Relaxed structures from a DFT study of the reaction Ru(C2H5)Cp(CO)2* → Ru(C2H5)Cp(CO)* + CO* on Ru(0001) precovered with 5.0 C2H5 per nm²

They can include metastable forms and reference structures, such as a clean host or a free molecule. Learned potentials proposed many of the starting structures, and made any amorphous part.

A slab (C16H40Ru100), relaxed in rev-vdW-DF2 with the first 50 atoms held:
156
Lattice="13.5531 0 0 -6.7765 11.7373 0 0 0 25" pbc="T T F"
Ru 0 1.565 6
Ru 2.711 1.565 6
Ru 5.421 1.565 6
Ru 8.132 1.565 6
Ru 10.842 1.565 6
Ru -1.355 3.912 6
Ru 1.355 3.912 6
Ru 4.066 3.912 6
Ru 6.777 3.912 6
Ru 9.487 3.912 6
Ru -2.711 6.26 6
Ru 0 6.26 6
Ru 2.711 6.26 6
Ru 5.421 6.26 6
Ru 8.132 6.26 6
Ru -4.066 8.607 6
Ru -1.355 8.607 6
Ru 1.355 8.607 6
Ru 4.066 8.607 6
Ru 6.776 8.607 6
Ru -5.421 10.955 6
Ru -2.711 10.955 6
Ru 0 10.955 6
Ru 2.711 10.955 6
Ru 5.421 10.955 6
Ru 1.355 0.782 8.138
Ru 4.066 0.782 8.138
Ru 6.777 0.782 8.138
Ru 9.487 0.782 8.138
Ru 12.198 0.782 8.138
Ru 0 3.13 8.138
Ru 2.711 3.13 8.138
Ru 5.421 3.13 8.138
Ru 8.132 3.13 8.138
Ru 10.843 3.13 8.138
Ru -1.355 5.477 8.138
Ru 1.355 5.477 8.138
Ru 4.066 5.477 8.138
Ru 6.777 5.477 8.138
Ru 9.487 5.477 8.138
Ru -2.711 7.825 8.138
Ru 0 7.825 8.138
Ru 2.711 7.825 8.138
Ru 5.421 7.825 8.138
Ru 8.132 7.825 8.138
Ru -4.066 10.172 8.138
Ru -1.355 10.172 8.138
Ru 1.355 10.172 8.138
Ru 4.066 10.172 8.138
Ru 6.777 10.172 8.138
Ru 2.702 1.55 10.242
Ru -1.357 3.929 10.243
Ru 0.004 1.561 10.26
Ru 5.425 1.563 10.281
Ru 8.128 1.562 10.275
Ru 10.838 1.576 10.275
Ru 1.353 3.92 10.273
Ru 4.077 3.917 10.259
Ru 6.774 3.909 10.278
Ru 9.495 3.913 10.285
Ru -2.687 6.248 10.261
Ru -0.026 6.248 10.282
Ru 2.723 6.262 10.25
Ru 5.415 6.259 10.265
Ru 8.131 6.252 10.269
Ru -4.051 8.62 10.288
Ru -1.343 8.588 10.278
Ru 1.356 8.595 10.278
Ru 4.061 8.613 10.263
Ru 6.771 8.613 10.271
Ru -5.407 10.96 10.281
Ru -2.714 10.954 10.298
Ru 0.007 10.966 10.262
Ru 2.716 10.964 10.274
Ru 5.416 10.972 10.255
Ru 6.786 0.82 12.329
Ru 9.459 0.816 12.327
Ru 2.713 3.112 12.316
Ru 5.455 3.139 12.324
Ru 8.121 3.097 12.335
Ru 10.82 3.115 12.343
Ru -0.029 3.157 12.317
Ru 9.469 5.443 12.323
Ru 1.377 5.497 12.33
Ru 6.735 5.453 12.345
Ru -2.692 7.772 12.34
Ru 2.758 7.804 12.339
Ru 8.117 7.828 12.303
Ru -1.333 10.171 12.322
Ru 1.359 10.173 12.334
Ru 4.083 10.194 12.344
Ru 6.774 10.217 12.329
Ru 12.196 0.732 12.361
Ru 1.403 0.82 12.385
Ru 4.063 0.789 12.353
Ru 4.011 5.478 12.375
Ru 5.5 7.787 12.357
Ru 0.029 7.913 12.377
Ru -4.065 10.133 12.424
Ru -1.383 5.46 12.637
C 2.56 1.577 14.058
H 2.878 2.717 14.113
H -0.419 2.953 14.059
C 2.853 6.072 14.098
C 6.613 7.179 14.116
C 0.143 9.272 14.094
C 5.315 11.164 14.084
H 3.6 1.075 14.212
C -1.092 3.935 14.186
H 1.713 5.851 14.186
H 7.728 7.438 14.202
H -2.67 7.672 14.188
H 0.976 10.105 14.158
H 4.488 10.334 14.187
H 9.142 5.502 14.335
H 6.637 6.043 14.29
C -2.387 6.535 14.252
H 2.868 7.212 14.268
H -0.793 9.917 14.252
H 6.265 10.552 14.275
H 11.457 3.427 14.371
C -4.269 9.875 14.59
H -4.604 8.845 14.786
H -5.136 10.512 14.816
H -1.531 6.644 14.934
C 10.001 5.861 14.977
H 10.89 0.757 15.317
H -2.615 11.137 15.343
C 11.865 0.25 15.366
C 1.901 1.446 15.443
H 3.143 4.384 15.434
C 3.419 5.447 15.389
H 4.515 5.496 15.424
H 4.916 7.762 15.399
C 6.013 7.793 15.396
C 0.371 8.58 15.45
H 12.642 1.017 15.481
H 1.043 2.125 15.506
H 0.455 4.763 15.485
H 10.32 4.961 15.52
H 1.341 8.064 15.458
H 6.315 8.847 15.476
H -2.362 9.397 15.544
H 1.546 0.426 15.637
C -0.566 4.364 15.569
C -3.128 10.187 15.559
H 9.517 6.548 15.695
H -0.408 7.839 15.669
H -1.191 5.133 16.042
H 2.606 1.714 16.251
H -0.538 3.509 16.267
H 3.02 5.943 16.293
H 6.375 7.274 16.302
H 0.37 9.314 16.276
H 5.103 11.348 16.267
H -3.506 10.244 16.598
